Relaxed structures: Ca4Hf3O10

In Ca4Hf3O10, every Hf atom was replaced by Ti, V, Zr or Sn. Each began in the structure of Ca4Hf3O10, and the atoms and the lattice relaxed within its symmetry.

Ca4Hf3O10 (I4/mmm), unstable to distortion according to a learned potential, relaxed in mBEEF (VASP):
{"group": "I4/mmm", "cell": {"a": 4.06, "c": 28.252}, "sites": [["Ca", "4e", 0, 0, 0.2959], ["Ca", "4e", 0, 0, 0.4304], ["Hf", "2a", 0, 0, 0], ["Hf", "4e", 0, 0, 0.145], ["O", "4c", 0, 0.5, 0], ["O", "4e", 0, 0, 0.0717], ["O", "4e", 0, 0, 0.2164], ["O", "8g", 0, 0.5, 0.1432]]}

Ca4Ti3O10 (I4/mmm), unstable to distortion according to a learned potential, relaxed in PBEsol (Quantum ESPRESSO):
{"group": "I4/mmm", "cell": {"a": 3.832, "c": 27.003}, "sites": [["Ca", "4e", 0, 0, 0.2969], ["Ca", "4e", 0, 0, 0.4309], ["O", "4c", 0, 0.5, 0], ["O", "4e", 0, 0, 0.071], ["O", "4e", 0, 0, 0.2145], ["O", "8g", 0, 0.5, 0.1419], ["Ti", "2a", 0, 0, 0], ["Ti", "4e", 0, 0, 0.1437]]}

Ca4Ti3O10 (I4/mmm), unstable to distortion according to a learned potential, relaxed in r2SCAN (VASP):
{"group": "I4/mmm", "cell": {"a": 3.853, "c": 27.233}, "sites": [["Ca", "4e", 0, 0, 0.2968], ["Ca", "4e", 0, 0, 0.4309], ["O", "4c", 0, 0.5, 0], ["O", "4e", 0, 0, 0.0709], ["O", "4e", 0, 0, 0.2139], ["O", "8g", 0, 0.5, 0.1416], ["Ti", "2a", 0, 0, 0], ["Ti", "4e", 0, 0, 0.1433]]}

Ca4Ti3O10 (I4/mmm), unstable to distortion according to a learned potential, relaxed in mBEEF (VASP):
{"group": "I4/mmm", "cell": {"a": 3.855, "c": 27.347}, "sites": [["Ca", "4e", 0, 0, 0.2973], ["Ca", "4e", 0, 0, 0.4313], ["O", "4c", 0, 0.5, 0], ["O", "4e", 0, 0, 0.0706], ["O", "4e", 0, 0, 0.2132], ["O", "8g", 0, 0.5, 0.1413], ["Ti", "2a", 0, 0, 0], ["Ti", "4e", 0, 0, 0.1431]]}

Ca4Zr3O10 (I4/mmm), unstable to distortion according to a learned potential, relaxed in HSE06 (VASP):
{"group": "I4/mmm", "cell": {"a": 4.103, "c": 28.334}, "sites": [["Ca", "4e", 0, 0, 0.295], ["Ca", "4e", 0, 0, 0.4296], ["O", "4c", 0, 0.5, 0], ["O", "4e", 0, 0, 0.0723], ["O", "4e", 0, 0, 0.218], ["O", "8g", 0, 0.5, 0.1443], ["Zr", "2a", 0, 0, 0], ["Zr", "4e", 0, 0, 0.1461]]}

Ca4Zr3O10 (I4/mmm), unstable to distortion according to a learned potential, relaxed in PBEsol (Quantum ESPRESSO):
{"group": "I4/mmm", "cell": {"a": 4.094, "c": 28.16}, "sites": [["Ca", "4e", 0, 0, 0.2954], ["Ca", "4e", 0, 0, 0.4296], ["O", "4c", 0, 0.5, 0], ["O", "4e", 0, 0, 0.0726], ["O", "4e", 0, 0, 0.2189], ["O", "8g", 0, 0.5, 0.1447], ["Zr", "2a", 0, 0, 0], ["Zr", "4e", 0, 0, 0.1466]]}

Ca4Zr3O10 (I4/mmm), unstable to distortion according to a learned potential, relaxed in mBEEF (VASP):
{"group": "I4/mmm", "cell": {"a": 4.111, "c": 28.468}, "sites": [["Ca", "4e", 0, 0, 0.2956], ["Ca", "4e", 0, 0, 0.4303], ["O", "4c", 0, 0.5, 0], ["O", "4e", 0, 0, 0.072], ["O", "4e", 0, 0, 0.2173], ["O", "8g", 0, 0.5, 0.144], ["Zr", "2a", 0, 0, 0], ["Zr", "4e", 0, 0, 0.1457]]}

Ca4Sn3O10 (I4/mmm), unstable to distortion according to a learned potential, relaxed in PBEsol (Quantum ESPRESSO):
{"group": "I4/mmm", "cell": {"a": 4.03, "c": 27.811}, "sites": [["Ca", "4e", 0, 0, 0.2953], ["Ca", "4e", 0, 0, 0.4293], ["O", "4c", 0, 0.5, 0], ["O", "4e", 0, 0, 0.0723], ["O", "4e", 0, 0, 0.2179], ["O", "8g", 0, 0.5, 0.1431], ["Sn", "2a", 0, 0, 0], ["Sn", "4e", 0, 0, 0.1454]]}

Ca4Sn3O10 (I4/mmm), unstable to distortion according to a learned potential, relaxed in r2SCAN (VASP):
{"group": "I4/mmm", "cell": {"a": 4.024, "c": 27.957}, "sites": [["Ca", "4e", 0, 0, 0.2953], ["Ca", "4e", 0, 0, 0.4294], ["O", "4c", 0, 0.5, 0], ["O", "4e", 0, 0, 0.072], ["O", "4e", 0, 0, 0.2169], ["O", "8g", 0, 0.5, 0.1425], ["Sn", "2a", 0, 0, 0], ["Sn", "4e", 0, 0, 0.1446]]}

Ca4Sn3O10 (I4/mmm), unstable to distortion according to a learned potential, relaxed in mBEEF (VASP):
{"group": "I4/mmm", "cell": {"a": 4.036, "c": 28.053}, "sites": [["Ca", "4e", 0, 0, 0.296], ["Ca", "4e", 0, 0, 0.4302], ["O", "4c", 0, 0.5, 0], ["O", "4e", 0, 0, 0.0716], ["O", "4e", 0, 0, 0.2161], ["O", "8g", 0, 0.5, 0.1419], ["Sn", "2a", 0, 0, 0], ["Sn", "4e", 0, 0, 0.144]]}
